Relaxed surfaces of Cu3Ta4O12 (Im-3)

Miller indices refer to the conventional cell with roughly a = 7.5 Å. A slab's termination, or an adsorbate's site, needn't be the most stable one. Unless it was free, the lattice is the bulk crystal's, which may come from another functional.

A (100) slab (9 Cu, 36 O and 12 Ta atoms, net moment 3 μB), relaxed in r2SCAN with the first 19 atoms held:
57
Lattice="7.5584 0 0 0 7.5584 0 0 0 24.8187" pbc="T T F"
O 3.779 1.473 11.229
O 3.779 6.085 11.229
O 1.419 0 11.284
O 6.14 0 11.284
Ta 1.89 1.89 11.7
Ta 5.669 1.89 11.7
Ta 1.89 5.669 11.7
Ta 5.669 5.669 11.7
O 2.36 3.779 12.116
O 5.198 3.779 12.116
O 0 2.306 12.171
O 0 5.253 12.171
Cu 3.779 0 13.59
O 2.306 1.419 13.59
O 5.253 1.419 13.59
Cu 0 3.779 13.59
Cu 3.779 3.779 13.59
O 2.306 6.14 13.59
O 5.253 6.14 13.59
O 7.195 1.791 7.252
O 1.507 3.782 7.287
O 5.226 3.781 7.345
O 7.196 5.767 7.262
O 3.425 1.774 7.568
O 3.426 5.784 7.582
Ta 1.575 1.958 7.917
Ta 5.45 1.969 7.945
Ta 1.576 5.604 7.927
Ta 5.452 5.59 7.953
O 1.337 0 8.258
O 5.289 7.558 8.251
O 1.443 2.385 9.71
O 5.921 2.39 9.689
O 1.445 5.174 9.723
O 5.921 5.17 9.701
Cu 4.067 0.014 9.82
Cu 7.547 0.007 9.807
Cu 7.459 3.775 9.997
O 7.557 2.308 14.925
O 7.557 5.244 14.904
O 2.313 3.778 14.968
O 5.244 3.778 14.969
Ta 1.865 5.552 15.554
Ta 5.692 5.552 15.558
Ta 1.807 1.929 15.673
Ta 5.751 1.93 15.677
O 1.45 7.557 15.949
O 6.107 7.557 15.948
O 3.779 1.812 16.038
O 3.779 5.759 16.052
Cu 3.777 0.013 16.412
Cu 0.001 6.83 17.122
O 1.336 2.509 17.318
O 6.222 2.509 17.321
O 1.29 5.284 17.332
O 6.267 5.284 17.334
Cu 0.001 3.835 17.549

A (110) slab (6 Cu, 24 O and 8 Ta atoms, net moment 2 μB), relaxed in r2SCAN with the first 15 atoms held:
38
Lattice="6.5458 0 0 -2.1819 6.1714 0 0 0 24.962" pbc="T T F"
Ta 1.091 1.543 11.126
Cu 4.364 1.543 11.126
O 2.694 2.724 11.087
Cu 0 4.629 11.126
Ta 3.273 4.629 11.126
O 6.034 0.362 11.164
O 2.15 0.217 12.167
O 4.876 4.072 12.167
O 0.512 2.462 12.795
O 2.213 4.868 12.795
O 4.395 1.521 13.171
Ta 3.273 0 13.798
Ta -1.091 3.086 13.798
Cu 2.182 3.086 13.798
O -0.032 4.651 14.425
O -0.128 1.824 7.54
O 2.599 5.681 7.539
O -0.141 4.727 7.837
Cu 6.48 0.045 8.331
Ta -0.998 3.073 8.51
Ta 1.132 6.086 8.51
O 4.055 1.76 8.827
O 1.54 0.709 9.421
O 4.208 4.483 9.42
O -0.032 2.908 10.114
O 1.61 5.231 10.114
O 2.051 1.308 14.783
O 3.794 3.815 14.784
O -0.575 2.171 15.434
O 2.162 6.007 15.455
Ta 3.29 4.606 16.394
Ta 1.221 1.488 16.461
Cu 4.404 1.589 16.598
O 1.658 3.538 16.824
O 0.06 0 16.881
Cu -0.185 3.78 17.177
O 2.696 1.038 17.405
O 4.512 3.539 17.377

A (310) slab (15 Cu, 60 O and 20 Ta atoms, net moment 5 μB), relaxed in r2SCAN with the first 38 atoms held:
95
Lattice="7.5584 0 0 -3.7792 11.9509 0 0 0 27.8605" pbc="T T F"
Cu 3.779 4.78 11.579
Ta -1.89 10.756 11.579
Ta 1.89 10.756 11.579
O 3.779 10.178 11.825
O 3.779 2.075 12.23
O -1.419 6.968 12.308
O 1.419 6.968 12.308
O 1.473 0.449 12.623
O 6.085 0.449 12.623
Ta 1.89 2.39 12.774
Ta 5.669 2.39 12.774
Cu 0 8.366 12.774
Cu 3.779 8.366 12.774
O 2.306 4.332 12.925
O 5.253 4.332 12.925
O -1.419 9.763 13.24
O 1.419 9.763 13.24
O 0 2.705 13.318
O 3.779 6.554 13.723
Cu 0 0 13.969
Ta -1.89 5.975 13.969
Ta 1.89 5.975 13.969
O 0 5.397 14.215
O 3.779 9.246 14.621
O 2.36 2.187 14.698
O 5.198 2.187 14.698
O -1.473 7.619 15.013
O 1.473 7.619 15.013
Cu 0 3.585 15.164
Cu 3.779 3.585 15.164
Ta -1.89 9.561 15.164
Ta 1.89 9.561 15.164
O -2.306 11.502 15.315
O 2.306 11.502 15.315
O 2.36 4.983 15.63
O 5.198 4.983 15.63
O 0 9.876 15.708
O 0 1.773 16.113
Cu 0 11.326 6.46
O -1.782 11.469 6.763
O 1.782 11.469 6.763
O 2.184 2.622 7.921
O 5.375 2.622 7.921
O 0 1.061 8.008
Ta 1.874 0.647 8.177
Ta 5.685 0.647 8.177
Cu 0 6.043 8.237
O 3.779 0.668 8.799
O 0 4.159 8.835
O 2.109 5.803 9.213
O 5.45 5.803 9.213
Ta 1.896 3.844 9.29
Ta 5.662 3.844 9.29
O 3.779 3.847 9.866
O 0 7.142 9.902
O -2.303 11.792 9.901
O 2.303 11.792 9.901
Cu 0 1.297 10.422
O -1.828 9.119 10.362
O 1.828 9.119 10.362
Ta -1.859 7.283 10.508
Ta 1.859 7.283 10.508
Cu 3.779 1.204 10.585
O 1.411 2.804 10.788
O 6.147 2.804 10.788
O 3.779 7.147 10.929
O 0 11.116 11.322
Cu 0 7.139 16.325
Ta 1.819 1.081 16.553
Ta 5.74 1.081 16.553
O 3.779 0.628 16.691
O 0 4.585 16.921
O -2.348 9.439 17.053
O 2.348 9.439 17.053
Cu 0 10.812 17.55
O 2.026 2.783 17.564
O 5.532 2.783 17.564
O -1.541 6.823 17.622
O 1.541 6.823 17.622
Cu 3.779 10.674 17.626
Ta 1.851 4.756 17.753
Ta 5.708 4.756 17.753
O 1.375 0.014 17.964
O 6.183 0.014 17.964
O 3.779 5.009 18.024
Cu 3.779 2.773 18.251
O 0 9.195 18.603
Ta -1.857 8.26 18.769
Ta 1.857 8.26 18.769
O 3.779 8.496 19.126
O -1.316 4.859 19.463
O 1.316 4.859 19.463
Cu 0 6.075 20.127
O -1.36 7.437 20.285
O 1.36 7.437 20.285

A (321) slab (18 Cu, 72 O and 24 Ta atoms, net moment 6 μB), relaxed in r2SCAN with the first 41 atoms held:
114
Lattice="6.5458 0 0 -2.1819 16.328 0 0 0 26.9547" pbc="T T F"
O -0.512 13.475 11.424
O 4.395 1.939 11.49
O 2.213 9.659 11.603
O 3.852 7.332 11.745
Ta 3.273 3.499 12.011
Ta -1.091 11.663 12.011
Cu 2.182 11.663 12.011
O 0.512 15.993 12.278
O 2.15 13.667 12.42
O 2.15 5.059 12.533
O 4.876 9.85 12.599
O -0.512 6.017 12.865
O 4.395 15.227 12.941
Ta 1.091 0.583 13.022
Cu 4.364 0.583 13.022
Cu 0 8.747 13.022
Ta 3.273 8.747 13.022
O 2.15 2.267 13.102
O 0.512 11.478 13.178
O 1.67 7.644 13.444
O 4.395 12.435 13.51
O 4.395 3.827 13.623
O 6.034 1.501 13.765
Ta 1.091 5.831 14.032
Cu 4.364 5.831 14.032
Ta 3.273 13.995 14.032
O 2.694 10.162 14.298
O 4.332 7.835 14.44
O 0.512 4.019 14.619
O 2.15 15.555 14.553
O 1.67 0.185 14.885
Cu 2.182 2.916 15.042
Ta 5.455 2.916 15.042
O 0.032 9.395 14.961
Ta 1.091 11.08 15.042
Cu 4.364 11.08 15.042
O 2.15 12.764 15.122
O 2.694 5.646 15.198
O 3.852 1.813 15.465
O 0.032 6.604 15.53
O 4.395 14.324 15.643
O -0.636 15.028 6.671
O 0.324 5.238 7.569
Cu 0.279 7.038 7.746
O 1.828 2.796 7.835
O 3.686 13.842 8.238
Ta -1.407 15.092 8.209
O 0.244 8.759 8.341
O 4.973 11.532 8.331
O 6.417 0.418 8.443
Cu 3.632 3.107 8.434
O 2.959 4.975 8.437
Ta 3.272 6.755 8.38
Ta 0.852 4.001 8.821
O 2.213 10.6 8.874
Cu -0.015 12.364 8.858
O 3.724 1.284 8.996
Ta 3.389 12.086 9.007
O 4.94 6.864 9.102
O 5.769 3.001 9.156
O 2.269 7.679 9.619
O 1.521 13.161 9.637
O -0.064 15.503 9.631
Ta 5.382 1.167 9.893
Ta 0.984 9.378 9.879
Cu 2.07 1.206 9.978
O 0.551 5.491 10.299
O 2.101 3.19 10.449
O -0.117 10.822 10.542
O 2.749 15.606 10.534
O 3.817 11.952 10.863
Ta 1.122 14.537 10.929
O 4.405 4.779 11.028
Ta 5.524 6.343 11.011
Cu 4.391 14.581 11.014
Cu 2.177 6.399 11.097
O -0.015 8.1 11.116
O 0.489 1.022 11.154
O -0.566 11.972 15.802
Ta 5.458 8.013 16.023
Cu 4.351 16.322 15.956
Ta 3.217 0.013 16.061
O 4.79 4.253 16.256
O -0.072 2.023 16.527
O 4.273 9.676 16.502
O 0.461 14.55 16.624
O 1.647 10.748 16.919
O 2.204 3.569 16.967
O 4.295 6.95 17.039
Cu 2.079 13.312 17.088
Ta -1.074 13.375 17.083
O 2.729 16.062 17.144
Ta 3.364 5.2 17.164
O 2.433 0.861 17.64
O 0.03 8.599 17.6
O 3.759 12.344 17.565
Ta 1.139 2.252 18.012
O 1.865 6.238 18.039
Ta 3.512 10.441 18.006
Cu 0.102 10.63 18.135
O 0.102 12.578 18.424
O -1.704 14.606 18.499
Ta 1.178 7.761 18.82
O 4.239 4.95 18.857
Ta 3.456 15.769 18.851
O 4.988 10.381 19.047
O 2.425 9.179 19.071
O -0.036 1.031 19.177
Cu 5.858 4.095 19.151
Cu 1.188 13.768 19.331
O 0.98 3.447 19.374
Cu 5.278 6.311 19.657
O 2.231 15.083 20.035
O 0.115 7.365 20.232
